Relaxed structures from a DFT study of Ag substituting for Al at the Σ5 (310)[001] symmetric tilt grain boundary in CsCl-type NiAl

They can include metastable forms and reference structures, such as a clean host or a free molecule. Learned potentials proposed many of the starting structures, and made any amorphous part.

A periodic cell (1 Ag, 83 Al and 84 Ni atoms), relaxed in r2SCAN with the first 24 atoms held:
168
Lattice="8.5913 0 0 0 9.056 0 0 0 26.1439" pbc="T T T"
Ni 0 1.01 0
Ni 2.864 1.01 0
Ni 5.728 1.01 0
Al 1.432 5.395 0
Al 4.296 5.395 0
Al 7.159 5.395 0
Ni 0 7.196 1.179
Ni 2.864 7.196 1.179
Ni 5.728 7.196 1.179
Al 1.432 2.71 1.275
Al 4.296 2.71 1.275
Al 7.159 2.71 1.275
Al 1.432 0.002 1.853
Al 4.296 0.002 1.853
Al 7.159 0.002 1.853
Al 1.432 0.002 24.291
Al 4.296 0.002 24.291
Al 7.159 0.002 24.291
Al 1.432 2.71 24.869
Al 4.296 2.71 24.869
Al 7.159 2.71 24.869
Ni 0 7.196 24.965
Ni 2.864 7.196 24.965
Ni 5.728 7.196 24.965
Ni 0 4.567 2.009
Ni 2.864 4.567 2.009
Ni 5.728 4.568 2.009
Al 1.432 6.334 2.914
Al 4.295 6.334 2.914
Al 7.16 6.334 2.914
Ni 0 1.764 2.963
Ni 2.863 1.765 2.963
Ni 5.728 1.764 2.964
Ni 0.002 8.165 3.733
Ni 2.864 8.166 3.733
Ni 5.728 8.165 3.735
Al 1.433 3.613 3.851
Al 4.296 3.613 3.85
Al 7.161 3.613 3.85
Al 1.433 0.881 4.727
Al 4.294 0.882 4.727
Al 7.162 0.882 4.727
Ni 0.004 5.426 4.732
Ni 2.862 5.425 4.732
Ni 5.729 5.425 4.728
Al 1.433 7.249 5.586
Al 4.294 7.248 5.583
Al 7.163 7.248 5.583
Ni 0.006 2.682 5.675
Ni 2.861 2.682 5.675
Ni 5.729 2.681 5.671
Al 1.433 4.505 6.55
Al 4.293 4.502 6.536
Al 7.165 4.502 6.536
Ni 0.006 9.042 6.515
Ni 2.861 9.042 6.515
Ni 5.729 9.042 6.507
Ni 0.006 6.327 7.393
Ni 2.86 6.327 7.393
Ni 5.729 6.324 7.38
Al 1.434 1.766 7.479
Al 4.294 1.766 7.471
Al 7.165 1.766 7.471
Ni 5.73 3.58 8.334
Al 1.435 8.139 8.313
Al 4.311 8.147 8.293
Al 7.149 8.147 8.293
Ni 0.006 3.578 8.355
Ni 2.862 3.578 8.355
Al 4.302 5.398 9.216
Al 7.158 5.398 9.216
Ni 0.013 0.852 9.326
Ni 2.854 0.853 9.326
Ni 5.73 0.851 9.319
Al 1.435 5.405 9.283
Ni 2.937 7.293 10.005
Ni 8.524 7.293 10.004
Ni 5.731 7.258 10.082
Al 1.435 2.687 10.182
Al 4.314 2.657 10.153
Al 7.146 2.657 10.153
Ni 2.977 4.375 11.064
Ni 8.486 4.375 11.064
Ni 5.731 4.459 11.07
Al 1.435 8.971 11.232
Al 4.3 9.018 11.193
Al 7.16 9.018 11.193
Al 4.273 6.341 11.787
Al 7.189 6.341 11.787
Ni -0.001 1.797 11.905
Ni 2.869 1.797 11.905
Ni 5.73 1.807 11.91
Ag 1.435 6.305 11.877
Al 1.436 3.63 13.048
Al 4.306 3.647 13.078
Al 7.158 3.647 13.078
Ni 5.731 8.054 13.064
Ni 2.97 8.152 13.149
Ni 8.491 8.152 13.149
Ni 2.875 1.87 14.26
Ni 5.732 1.893 14.273
Ni 8.588 1.869 14.26
Al 1.436 6.394 14.324
Al 4.309 6.373 14.344
Al 7.155 6.372 14.344
Al 1.436 0.024 14.934
Al 4.321 0.025 14.96
Al 7.142 0.025 14.961
Ni 0.008 4.507 15.053
Ni 2.864 4.507 15.053
Ni 5.731 4.508 15.082
Al 1.435 2.741 15.982
Al 4.294 2.743 15.996
Al 7.169 2.743 15.996
Ni 0.001 7.311 16.032
Ni 2.871 7.311 16.032
Ni 5.731 7.292 16.062
Ni 0.007 0.907 16.824
Ni 2.864 0.907 16.824
Ni 5.731 0.908 16.828
Al 4.293 5.448 16.92
Al 7.169 5.448 16.92
Al 1.435 5.452 16.906
Ni 0.009 3.634 17.806
Ni 2.86 3.634 17.806
Ni 5.73 3.634 17.803
Al 1.435 8.178 17.808
Al 4.296 8.181 17.815
Al 7.166 8.181 17.815
Al 1.434 1.806 18.67
Al 4.296 1.808 18.671
Al 7.164 1.808 18.671
Ni 0.005 6.369 18.743
Ni 2.864 6.369 18.743
Ni 5.73 6.369 18.747
Ni 0.005 0.012 19.608
Ni 2.863 0.012 19.608
Ni 5.73 0.013 19.607
Al 1.434 4.544 19.611
Al 4.296 4.542 19.61
Al 7.163 4.542 19.61
Ni 0.003 2.711 20.474
Ni 2.864 2.711 20.474
Ni 5.729 2.713 20.47
Al 1.433 7.276 20.552
Al 4.296 7.277 20.552
Al 7.162 7.277 20.552
Al 1.433 0.899 21.408
Al 4.297 0.9 21.406
Al 7.16 0.9 21.406
Ni 0.002 5.449 21.421
Ni 2.865 5.449 21.421
Ni 5.729 5.451 21.417
Al 1.433 3.63 22.297
Al 4.297 3.63 22.295
Al 7.16 3.629 22.295
Ni 0.001 8.18 22.406
Ni 2.865 8.18 22.406
Ni 5.728 8.18 22.405
Ni -0.001 1.773 23.175
Ni 2.865 1.774 23.175
Ni 5.728 1.773 23.176
Al 1.432 6.346 23.23
Al 4.296 6.346 23.23
Al 7.16 6.346 23.23
Ni 0 4.575 24.138
Ni 2.865 4.575 24.138
Ni 5.728 4.575 24.138

A periodic cell (1 Ag, 83 Al and 84 Ni atoms), relaxed in r2SCAN with the first 24 atoms held:
168
Lattice="8.5913 0 0 0 9.056 0 0 0 26.1439" pbc="T T T"
Ni 0 1.01 0
Ni 2.864 1.01 0
Ni 5.728 1.01 0
Al 1.432 5.395 0
Al 4.296 5.395 0
Al 7.159 5.395 0
Ni 0 7.196 1.179
Ni 2.864 7.196 1.179
Ni 5.728 7.196 1.179
Al 1.432 2.71 1.275
Al 4.296 2.71 1.275
Al 7.159 2.71 1.275
Al 1.432 0.002 1.853
Al 4.296 0.002 1.853
Al 7.159 0.002 1.853
Al 1.432 0.002 24.291
Al 4.296 0.002 24.291
Al 7.159 0.002 24.291
Al 1.432 2.71 24.869
Al 4.296 2.71 24.869
Al 7.159 2.71 24.869
Ni 0 7.196 24.965
Ni 2.864 7.196 24.965
Ni 5.728 7.196 24.965
Ni 0 4.57 2.009
Ni 2.864 4.57 2.009
Ni 5.727 4.57 2.008
Al 1.432 6.34 2.912
Al 4.296 6.341 2.912
Al 7.16 6.34 2.913
Ni 0 1.767 2.967
Ni 2.863 1.767 2.967
Ni 5.727 1.768 2.968
Ni 0.001 8.174 3.733
Ni 2.864 8.174 3.733
Ni 5.729 8.175 3.734
Al 1.433 3.62 3.851
Al 4.296 3.62 3.851
Al 7.161 3.62 3.851
Al 1.433 0.891 4.737
Al 4.295 0.89 4.737
Al 7.161 0.89 4.737
Ni 0.003 5.44 4.722
Ni 2.864 5.44 4.722
Ni 5.729 5.441 4.724
Al 1.433 7.267 5.583
Al 4.295 7.268 5.584
Al 7.162 7.268 5.584
Ni 0.004 2.695 5.681
Ni 2.863 2.695 5.681
Ni 5.729 2.694 5.676
Al 1.433 4.525 6.535
Al 4.295 4.525 6.53
Al 7.163 4.525 6.53
Ni 0.006 9.054 6.535
Ni 2.861 9.054 6.535
Ni 5.729 9.052 6.533
Ni 0.005 6.357 7.384
Ni 2.862 6.357 7.383
Ni 5.729 6.36 7.382
Al 1.434 1.787 7.49
Al 4.295 1.781 7.478
Al 7.164 1.781 7.478
Ni 0.001 3.606 8.345
Ni 2.866 3.606 8.344
Ni 5.729 3.603 8.329
Al 1.435 8.156 8.334
Al 4.292 8.162 8.327
Al 7.169 8.162 8.327
Al 1.435 5.426 9.216
Al 4.312 5.44 9.198
Al 7.149 5.44 9.198
Ni 0.014 0.874 9.334
Ni 2.855 0.874 9.334
Ni 5.73 0.873 9.322
Al 4.306 2.698 10.147
Al 7.155 2.698 10.147
Ni 0.006 7.278 10.107
Ni 2.865 7.278 10.107
Ni 5.731 7.301 10.091
Al 1.435 2.732 10.208
Ni 2.96 4.516 10.981
Ni 8.503 4.516 10.982
Ni 5.731 4.479 11.06
Al 1.435 9.048 11.235
Al 4.299 9.046 11.21
Al 7.161 9.046 11.21
Al 1.436 6.309 11.795
Al 4.312 6.351 11.796
Al 7.15 6.351 11.796
Ni 2.911 1.821 11.892
Ni 8.549 1.821 11.893
Ni 5.731 1.854 11.896
Al 4.283 3.664 13.073
Al 7.181 3.664 13.073
Ag 1.437 3.801 13.073
Ni 0.001 8.027 13.073
Ni 2.87 8.027 13.074
Ni 5.731 8.055 13.073
Ni 2.912 1.818 14.254
Ni 8.551 1.819 14.254
Ni 5.733 1.852 14.251
Al 1.436 6.307 14.352
Al 4.314 6.35 14.351
Al 7.151 6.35 14.351
Al 1.436 9.046 14.913
Al 4.301 9.044 14.937
Al 7.163 9.044 14.937
Ni 5.732 4.476 15.086
Ni 2.961 4.515 15.165
Ni 8.503 4.514 15.166
Al 1.436 2.731 15.938
Al 4.307 2.695 15.999
Al 7.156 2.696 15.999
Ni 0.006 7.275 16.041
Ni 2.866 7.275 16.041
Ni 5.732 7.298 16.057
Ni 0.015 0.872 16.813
Ni 2.856 0.872 16.813
Ni 5.731 0.871 16.825
Al 1.435 5.424 16.931
Al 4.313 5.438 16.948
Al 7.149 5.438 16.948
Ni 0.002 3.605 17.802
Ni 2.868 3.605 17.802
Ni 5.731 3.601 17.817
Al 1.435 8.154 17.813
Al 4.292 8.16 17.819
Al 7.17 8.16 17.819
Al 1.435 1.786 18.656
Al 4.295 1.78 18.668
Al 7.165 1.78 18.668
Ni 0.005 6.356 18.763
Ni 2.864 6.356 18.763
Ni 5.73 6.359 18.765
Al 1.434 4.524 19.61
Al 4.296 4.524 19.615
Al 7.164 4.524 19.615
Ni 0.007 9.053 19.611
Ni 2.861 9.053 19.611
Ni 5.73 9.051 19.612
Ni 0.004 2.695 20.463
Ni 2.864 2.695 20.463
Ni 5.73 2.694 20.469
Al 1.433 7.266 20.562
Al 4.296 7.267 20.562
Al 7.163 7.267 20.562
Al 1.433 0.891 21.408
Al 4.296 0.89 21.408
Al 7.161 0.89 21.408
Ni 0.002 5.439 21.422
Ni 2.864 5.439 21.422
Ni 5.729 5.44 21.42
Al 1.433 3.62 22.293
Al 4.296 3.62 22.293
Al 7.161 3.62 22.293
Ni 0.001 8.175 22.411
Ni 2.864 8.174 22.411
Ni 5.728 8.175 22.41
Ni 0.001 1.769 23.176
Ni 2.864 1.769 23.176
Ni 5.728 1.769 23.175
Al 1.432 6.34 23.233
Al 4.296 6.341 23.232
Al 7.16 6.341 23.231
Ni 0 4.57 24.135
Ni 2.865 4.571 24.135
Ni 5.728 4.571 24.136

A periodic cell (1 Ag, 83 Al and 84 Ni atoms), relaxed in r2SCAN with the first 24 atoms held:
168
Lattice="8.5913 0 0 0 9.056 0 0 0 26.1439" pbc="T T T"
Ni 0 1.01 0
Ni 2.864 1.01 0
Ni 5.728 1.01 0
Al 1.432 5.395 0
Al 4.296 5.395 0
Al 7.159 5.395 0
Ni 0 7.196 1.179
Ni 2.864 7.196 1.179
Ni 5.728 7.196 1.179
Al 1.432 2.71 1.275
Al 4.296 2.71 1.275
Al 7.159 2.71 1.275
Al 1.432 0.002 1.853
Al 4.296 0.002 1.853
Al 7.159 0.002 1.853
Al 1.432 0.002 24.291
Al 4.296 0.002 24.291
Al 7.159 0.002 24.291
Al 1.432 2.71 24.869
Al 4.296 2.71 24.869
Al 7.159 2.71 24.869
Ni 0 7.196 24.965
Ni 2.864 7.196 24.965
Ni 5.728 7.196 24.965
Ni 0.001 4.573 2.006
Ni 2.863 4.574 2.006
Ni 5.728 4.574 2.008
Al 1.432 6.347 2.913
Al 4.296 6.346 2.912
Al 7.16 6.346 2.913
Ni 0 1.772 2.968
Ni 2.863 1.772 2.968
Ni 5.727 1.773 2.969
Ni 0.003 8.181 3.735
Ni 2.863 8.181 3.735
Ni 5.729 8.182 3.735
Al 1.433 3.629 3.85
Al 4.295 3.628 3.849
Al 7.161 3.628 3.849
Al 1.433 0.9 4.741
Al 4.292 0.9 4.739
Al 7.164 0.901 4.739
Ni 0.003 5.454 4.724
Ni 2.864 5.454 4.724
Ni 5.729 5.451 4.718
Al 1.433 7.282 5.592
Al 4.295 7.281 5.585
Al 7.163 7.281 5.585
Ni 0.004 2.709 5.676
Ni 2.863 2.709 5.675
Ni 5.729 2.708 5.675
Ni 0.006 0.015 6.549
Ni 2.861 0.014 6.548
Ni 5.729 0.012 6.524
Al 1.434 4.545 6.53
Al 4.293 4.543 6.525
Al 7.166 4.543 6.525
Ni 0 6.377 7.392
Ni 2.867 6.378 7.393
Ni 5.729 6.37 7.377
Al 1.434 1.803 7.487
Al 4.302 1.803 7.481
Al 7.157 1.803 7.481
Ni 0.008 3.634 8.334
Ni 2.86 3.634 8.334
Ni 5.73 3.648 8.32
Al 4.313 8.182 8.325
Al 7.147 8.182 8.325
Al 1.435 8.184 8.362
Al 1.435 5.452 9.216
Al 4.31 5.454 9.213
Al 7.15 5.454 9.213
Ni 2.902 0.912 9.31
Ni 8.556 0.911 9.31
Ni 5.729 0.89 9.359
Al 4.315 2.763 10.126
Al 7.145 2.763 10.126
Ni 2.928 7.249 10.061
Ni 8.533 7.249 10.06
Ni 5.731 7.327 10.125
Al 1.435 2.727 10.167
Ni 0.007 4.543 11.054
Ni 2.863 4.543 11.054
Ni 5.731 4.524 11.072
Al 4.27 0.022 11.27
Al 7.191 0.022 11.27
Ag 1.435 0.005 11.37
Al 1.435 6.42 11.79
Al 4.305 6.371 11.817
Al 7.158 6.371 11.818
Ni 5.73 1.899 11.878
Ni 2.958 2.016 11.889
Ni 8.502 2.016 11.889
Al 1.436 3.659 13.073
Al 4.313 3.674 13.088
Al 7.15 3.675 13.089
Ni 5.731 8.06 13.1
Ni 2.973 7.966 13.227
Ni 8.49 7.966 13.227
Ni 0.003 1.802 14.243
Ni 2.87 1.802 14.244
Ni 5.731 1.814 14.243
Al 1.436 6.3 14.354
Al 4.321 6.3 14.377
Al 7.143 6.3 14.378
Al 1.436 9.014 14.953
Al 4.317 9.021 14.988
Al 7.145 9.021 14.988
Ni 0.006 4.439 15.094
Ni 2.865 4.439 15.094
Ni 5.731 4.441 15.101
Al 1.435 2.67 15.982
Al 4.298 2.671 15.988
Al 7.165 2.671 15.988
Ni 5.731 7.238 16.095
Ni 0.002 7.253 16.052
Ni 2.87 7.253 16.052
Ni 0.007 0.856 16.835
Ni 2.864 0.856 16.834
Ni 5.731 0.857 16.844
Al 1.435 5.401 16.932
Al 4.295 5.396 16.943
Al 7.167 5.395 16.943
Ni 0.006 3.579 17.801
Ni 2.863 3.579 17.801
Ni 5.731 3.578 17.803
Al 1.435 8.135 17.822
Al 4.294 8.137 17.832
Al 7.167 8.137 17.832
Al 1.435 1.764 18.677
Al 4.296 1.765 18.679
Al 7.164 1.765 18.679
Ni 0.005 6.332 18.757
Ni 2.863 6.332 18.757
Ni 5.73 6.331 18.766
Al 1.434 4.505 19.613
Al 4.296 4.503 19.614
Al 7.163 4.503 19.614
Ni 0.005 9.034 19.624
Ni 2.862 9.034 19.624
Ni 5.73 9.035 19.624
Ni 0.003 2.681 20.475
Ni 2.865 2.681 20.475
Ni 5.729 2.681 20.475
Al 1.433 7.247 20.562
Al 4.295 7.248 20.562
Al 7.163 7.248 20.562
Al 1.433 0.878 21.416
Al 4.296 0.879 21.414
Al 7.161 0.879 21.414
Ni 0.002 5.425 21.424
Ni 2.864 5.425 21.424
Ni 5.729 5.426 21.419
Al 1.433 3.612 22.297
Al 4.296 3.612 22.296
Al 7.16 3.612 22.296
Ni 0.001 8.164 22.41
Ni 2.864 8.164 22.411
Ni 5.728 8.165 22.409
Ni 0 1.764 23.179
Ni 2.864 1.764 23.179
Ni 5.728 1.764 23.178
Al 1.432 6.334 23.234
Al 4.296 6.334 23.233
Al 7.16 6.334 23.233
Ni 0 4.568 24.139
Ni 2.864 4.568 24.139
Ni 5.727 4.568 24.136

A periodic cell (1 Ag, 83 Al and 84 Ni atoms), relaxed in r2SCAN with the first 24 atoms held:
168
Lattice="8.5913 0 0 0 9.056 0 0 0 26.1439" pbc="T T T"
Ni 0 1.01 0
Ni 2.864 1.01 0
Ni 5.728 1.01 0
Al 1.432 5.395 0
Al 4.296 5.395 0
Al 7.159 5.395 0
Ni 0 7.196 1.179
Ni 2.864 7.196 1.179
Ni 5.728 7.196 1.179
Al 1.432 2.71 1.275
Al 4.296 2.71 1.275
Al 7.159 2.71 1.275
Al 1.432 0.002 1.853
Al 4.296 0.002 1.853
Al 7.159 0.002 1.853
Al 1.432 0.002 24.291
Al 4.296 0.002 24.291
Al 7.159 0.002 24.291
Al 1.432 2.71 24.869
Al 4.296 2.71 24.869
Al 7.159 2.71 24.869
Ni 0 7.196 24.965
Ni 2.864 7.196 24.965
Ni 5.728 7.196 24.965
Ni 0 4.569 2.005
Ni 2.864 4.569 2.005
Ni 5.728 4.57 2.006
Al 1.432 6.339 2.907
Al 4.295 6.34 2.906
Al 7.161 6.34 2.906
Ni 0.002 1.766 2.974
Ni 2.862 1.765 2.974
Ni 5.727 1.762 2.967
Ni 0.005 8.169 3.736
Ni 2.861 8.169 3.736
Ni 5.729 8.168 3.735
Al 1.433 3.616 3.848
Al 4.295 3.616 3.844
Al 7.161 3.616 3.844
Al 1.433 0.883 4.745
Al 4.291 0.88 4.736
Al 7.165 0.88 4.736
Ni 0.003 5.441 4.71
Ni 2.864 5.441 4.71
Ni 5.729 5.444 4.708
Al 1.433 7.256 5.591
Al 4.29 7.26 5.583
Al 7.168 7.26 5.583
Ni 0.001 2.686 5.675
Ni 2.865 2.686 5.675
Ni 5.729 2.676 5.661
Al 1.434 4.519 6.517
Al 4.315 4.526 6.503
Al 7.142 4.526 6.502
Ni 5.729 9.037 6.516
Ni 0.012 9.044 6.551
Ni 2.856 9.044 6.551
Ni 0.002 6.33 7.393
Ni 2.865 6.331 7.393
Ni 5.729 6.354 7.379
Al 1.434 1.793 7.515
Al 4.305 1.767 7.473
Al 7.153 1.767 7.472
Ni 2.951 3.654 8.245
Ni 8.507 3.653 8.244
Ni 5.729 3.596 8.341
Al 1.435 8.128 8.338
Al 4.307 8.133 8.32
Al 7.153 8.133 8.32
Al 1.435 5.379 9.235
Al 4.311 5.422 9.222
Al 7.15 5.421 9.222
Ni 2.933 0.78 9.311
Ni 8.527 0.78 9.311
Ni 5.73 0.867 9.335
Ag 1.434 2.728 10.12
Ni 0 7.248 10.105
Ni 2.871 7.249 10.105
Ni 5.731 7.271 10.093
Al 4.274 2.697 10.15
Al 7.187 2.698 10.15
Ni 2.952 4.535 11.134
Ni 5.731 4.457 11.069
Ni 8.509 4.535 11.135
Al 4.312 9.025 11.219
Al 7.149 9.025 11.219
Al 1.434 9.055 11.202
Al 1.435 6.343 11.806
Al 4.319 6.352 11.812
Al 7.143 6.352 11.812
Ni 5.73 1.849 11.892
Ni 2.94 1.792 11.964
Ni 8.52 1.792 11.963
Al 1.436 3.639 13.077
Al 4.309 3.651 13.1
Al 7.154 3.652 13.1
Ni 0.006 8.049 13.079
Ni 2.865 8.05 13.079
Ni 5.731 8.033 13.097
Ni 0.002 1.867 14.293
Ni 2.87 1.868 14.293
Ni 5.732 1.857 14.263
Al 1.436 6.347 14.356
Al 4.297 6.347 14.363
Al 7.167 6.347 14.363
Al 1.436 0.002 14.936
Al 4.296 -0.001 14.94
Al 7.166 -0.001 14.94
Ni 0.005 4.486 15.094
Ni 2.866 4.486 15.094
Ni 5.732 4.491 15.099
Al 1.435 2.721 16.012
Al 4.304 2.72 16.007
Al 7.158 2.72 16.006
Ni 0.007 7.289 16.053
Ni 2.865 7.289 16.053
Ni 5.731 7.289 16.053
Ni 0.003 0.883 16.828
Ni 2.868 0.884 16.828
Ni 5.731 0.881 16.821
Al 1.435 5.436 16.935
Al 4.298 5.438 16.937
Al 7.163 5.438 16.937
Ni 0.002 3.619 17.817
Ni 2.868 3.619 17.817
Ni 5.731 3.62 17.814
Al 1.435 8.165 17.821
Al 4.299 8.165 17.82
Al 7.162 8.165 17.82
Al 1.435 1.791 18.675
Al 4.3 1.79 18.674
Al 7.161 1.79 18.674
Ni 0.003 6.359 18.76
Ni 2.866 6.359 18.76
Ni 5.73 6.36 18.762
Ni 0.001 0.002 19.613
Ni 2.867 0.002 19.613
Ni 5.73 0 19.616
Al 1.434 4.531 19.619
Al 4.298 4.531 19.62
Al 7.161 4.531 19.62
Ni 0.001 2.701 20.474
Ni 2.866 2.7 20.474
Ni 5.729 2.7 20.473
Al 1.433 7.27 20.561
Al 4.297 7.269 20.561
Al 7.161 7.269 20.561
Al 1.433 0.893 21.41
Al 4.297 0.893 21.411
Al 7.161 0.893 21.411
Ni 0.001 5.444 21.424
Ni 2.865 5.444 21.425
Ni 5.729 5.444 21.426
Al 1.433 3.624 22.297
Al 4.297 3.624 22.297
Al 7.16 3.624 22.297
Ni 0.001 8.176 22.41
Ni 2.864 8.176 22.41
Ni 5.728 8.176 22.41
Ni 0 1.77 23.177
Ni 2.864 1.77 23.177
Ni 5.728 1.77 23.177
Al 1.432 6.343 23.233
Al 4.296 6.342 23.234
Al 7.16 6.342 23.233
Ni 0 4.572 24.138
Ni 2.864 4.572 24.138
Ni 5.728 4.572 24.138

A periodic cell (84 Al and 84 Ni atoms), relaxed in r2SCAN with the first 24 atoms held:
168
Lattice="8.5913 0 0 0 9.056 0 0 0 26.1439" pbc="T T T"
Ni 0 1.01 0
Ni 2.864 1.01 0
Ni 5.728 1.01 0
Al 1.432 5.395 0
Al 4.296 5.395 0
Al 7.159 5.395 0
Ni 0 7.196 1.179
Ni 2.864 7.196 1.179
Ni 5.728 7.196 1.179
Al 1.432 2.71 1.275
Al 4.296 2.71 1.275
Al 7.159 2.71 1.275
Al 1.432 0.002 1.853
Al 4.296 0.002 1.853
Al 7.159 0.002 1.853
Al 1.432 0.002 24.291
Al 4.296 0.002 24.291
Al 7.159 0.002 24.291
Al 1.432 2.71 24.869
Al 4.296 2.71 24.869
Al 7.159 2.71 24.869
Ni 0 7.196 24.965
Ni 2.864 7.196 24.965
Ni 5.728 7.196 24.965
Ni 0 4.571 2.009
Ni 2.864 4.571 2.009
Ni 5.728 4.571 2.009
Al 1.432 6.341 2.914
Al 4.296 6.341 2.914
Al 7.16 6.341 2.914
Ni 0 1.768 2.968
Ni 2.864 1.768 2.968
Ni 5.727 1.768 2.968
Ni 0.001 8.174 3.736
Ni 2.865 8.174 3.736
Ni 5.729 8.174 3.736
Al 1.433 3.621 3.852
Al 4.297 3.621 3.852
Al 7.16 3.621 3.852
Al 1.433 0.891 4.739
Al 4.296 0.891 4.739
Al 7.16 0.891 4.739
Ni 0.002 5.441 4.726
Ni 2.865 5.441 4.726
Ni 5.729 5.441 4.726
Al 1.434 7.267 5.589
Al 4.297 7.267 5.59
Al 7.161 7.267 5.59
Ni 0.002 2.696 5.679
Ni 2.866 2.696 5.679
Ni 5.73 2.697 5.679
Al 1.434 4.527 6.536
Al 4.298 4.527 6.536
Al 7.161 4.527 6.536
Ni 0.002 9.055 6.536
Ni 2.866 9.055 6.536
Ni 5.73 9.055 6.536
Ni 0.002 6.357 7.393
Ni 2.866 6.357 7.393
Ni 5.73 6.358 7.394
Al 1.434 1.787 7.483
Al 4.298 1.787 7.483
Al 7.162 1.787 7.483
Ni 0.003 3.614 8.346
Ni 2.866 3.614 8.346
Ni 5.73 3.613 8.347
Al 1.435 8.163 8.334
Al 4.299 8.163 8.334
Al 7.163 8.163 8.334
Al 1.435 5.434 9.22
Al 4.299 5.434 9.221
Al 7.163 5.434 9.221
Ni 0.003 0.881 9.336
Ni 2.866 0.88 9.336
Ni 5.73 0.88 9.336
Ni 0.005 7.286 10.106
Ni 2.867 7.286 10.106
Ni 5.732 7.286 10.104
Al 1.435 2.713 10.158
Al 4.299 2.714 10.159
Al 7.163 2.714 10.159
Ni 0.006 4.484 11.064
Ni 2.866 4.484 11.064
Ni 5.732 4.484 11.064
Al 1.435 9.052 11.218
Al 4.3 9.052 11.218
Al 7.162 9.052 11.218
Al 1.436 6.344 11.799
Al 4.3 6.344 11.798
Al 7.164 6.344 11.798
Ni 0.003 1.857 11.894
Ni 2.867 1.857 11.894
Ni 5.731 1.858 11.894
Al 1.437 3.659 13.074
Al 4.3 3.658 13.073
Al 7.165 3.658 13.073
Ni 0.006 8.043 13.07
Ni 2.867 8.043 13.07
Ni 5.732 8.043 13.073
Ni 0.005 1.856 14.253
Ni 2.868 1.856 14.253
Ni 5.732 1.855 14.253
Al 1.437 6.343 14.348
Al 4.3 6.343 14.348
Al 7.165 6.343 14.348
Al 1.436 9.05 14.928
Al 7.164 9.05 14.928
Al 4.3 9.05 14.928
Ni 0.005 4.482 15.082
Ni 2.869 4.482 15.082
Ni 5.732 4.482 15.081
Al 1.436 2.712 15.987
Al 4.3 2.712 15.987
Al 7.164 2.712 15.987
Ni 0.005 7.283 16.044
Ni 2.869 7.283 16.044
Ni 5.732 7.284 16.043
Ni 0.004 0.878 16.81
Ni 2.868 0.878 16.81
Ni 5.731 0.878 16.811
Al 1.435 5.431 16.926
Al 4.3 5.432 16.925
Al 7.163 5.432 16.925
Ni 0.003 3.612 17.799
Ni 2.867 3.612 17.799
Ni 5.731 3.612 17.799
Al 1.435 8.161 17.812
Al 4.299 8.161 17.812
Al 7.163 8.161 17.812
Al 1.435 1.786 18.662
Al 4.299 1.786 18.662
Al 7.162 1.786 18.662
Ni 0.003 6.356 18.753
Ni 2.867 6.356 18.753
Ni 5.73 6.356 18.753
Al 1.434 4.526 19.609
Al 4.298 4.526 19.609
Al 7.162 4.526 19.609
Ni 0.003 9.054 19.609
Ni 2.866 9.054 19.609
Ni 5.73 9.055 19.609
Ni 0.002 2.697 20.465
Ni 2.866 2.697 20.465
Ni 5.73 2.697 20.465
Al 1.434 7.266 20.555
Al 4.298 7.266 20.555
Al 7.161 7.266 20.555
Al 1.433 0.891 21.406
Al 4.297 0.891 21.406
Al 7.161 0.891 21.406
Ni 0.001 5.44 21.418
Ni 2.865 5.44 21.418
Ni 5.729 5.44 21.418
Al 1.433 3.621 22.292
Al 4.297 3.621 22.292
Al 7.161 3.621 22.292
Ni 0.001 8.175 22.407
Ni 2.865 8.175 22.407
Ni 5.728 8.175 22.407
Ni 0 1.769 23.175
Ni 2.864 1.769 23.175
Ni 5.728 1.769 23.175
Al 1.432 6.341 23.23
Al 4.296 6.341 23.23
Al 7.16 6.341 23.23
Ni 0 4.571 24.135
Ni 2.864 4.571 24.135
Ni 5.728 4.571 24.135
